Relaxed crystal structures

Li3TaSe4 (P-43m), relaxed in r2SCAN+rVV10:
{"group": "P-43m", "cell": {"a": 6.184}, "sites": [["Li", "3c", 0, 0.5, 0.5], ["Ta", "1b", 0.5, 0.5, 0.5], ["Se", "4e", 0.2761, 0.2761, 0.2761]]}

Li3TaS4 (P-43m), relaxed in r2SCAN+rVV10:
{"group": "P-43m", "cell": {"a": 6}, "sites": [["Li", "3c", 0, 0.5, 0.5], ["Ta", "1b", 0.5, 0.5, 0.5], ["S", "4e", 0.2817, 0.2817, 0.2817]]}

K3TaS4 (I-43m), relaxed in r2SCAN+rVV10:
{"group": "I-43m", "cell": {"a": 7.671}, "sites": [["K", "6b", 0, 0.5, 0.5], ["Ta", "2a", 0, 0, 0], ["S", "8c", 0.172, 0.172, 0.172]]}

K3TaS4 (P-43m), relaxed in r2SCAN+rVV10:
{"group": "P-43m", "cell": {"a": 7.723}, "sites": [["K", "3c", 0, 0.5, 0.5], ["Ta", "1b", 0.5, 0.5, 0.5], ["S", "4e", 0.3297, 0.3297, 0.3297]]}

Cs3TaS4 (I-43m), relaxed in r2SCAN+rVV10:
{"group": "I-43m", "cell": {"a": 8.337}, "sites": [["Cs", "6b", 0, 0.5, 0.5], ["Ta", "2a", 0, 0, 0], ["S", "8c", 0.1581, 0.1581, 0.1581]]}

Na3TaS4 (P-43m), relaxed in r2SCAN+rVV10:
{"group": "P-43m", "cell": {"a": 6.841}, "sites": [["Na", "3c", 0, 0.5, 0.5], ["Ta", "1b", 0.5, 0.5, 0.5], ["S", "4e", 0.3077, 0.3077, 0.3077]]}

Li3TaS4 (Pmn21), relaxed in r2SCAN+rVV10:
{"group": "Pmn2_1", "cell": {"a": 7.907, "b": 6.849, "c": 6.327}, "sites": [["Li", "4b", 0.2464, 0.3286, 0], ["Li", "2a", 0, 0.1581, 0.4958], ["Ta", "2a", 0, 0.8272, 0.0026], ["S", "4b", 0.2376, 0.671, 0.8881], ["S", "2a", 0, 0.1417, 0.8865], ["S", "2a", 0, 0.8243, 0.3616]]}

Cs3TaS4 (Cmc21), relaxed in r2SCAN+rVV10:
{"group": "Cmc2_1", "cell": {"a": 11.235, "b": 12.523, "c": 8.2}, "sites": [["Cs", "4a", 0, 0.3204, 0.458], ["Cs", "8b", 0.2903, 0.4543, -0.0366], ["Ta", "4a", 0, 0.2386, -0.0368], ["S", "8b", 0.1659, 0.2168, 0.1191], ["S", "4a", 0, 0.4067, 0.8559], ["S", "4a", 0, 0.1151, 0.7589]]}

Li3TaS4 (I-42m), relaxed in r2SCAN+rVV10:
{"group": "I-42m", "cell": {"a": 5.597, "c": 10.893}, "sites": [["Li", "2b", 0, 0, 0.5], ["Li", "4d", 0, 0.5, 0.25], ["Ta", "2a", 0, 0, 0], ["S", "8i", 0.2352, 0.2352, 0.1204]]}

Na3TaS4 (P-421c), relaxed in r2SCAN+rVV10:
{"group": "P-42_1c", "cell": {"a": 7.028, "c": 7.302}, "sites": [["Na", "4d", 0, 0.5, 0.4174], ["Na", "2a", 0, 0, 0], ["Ta", "2b", 0, 0, 0.5], ["S", "8e", 0.2845, 0.3413, 0.1761]]}
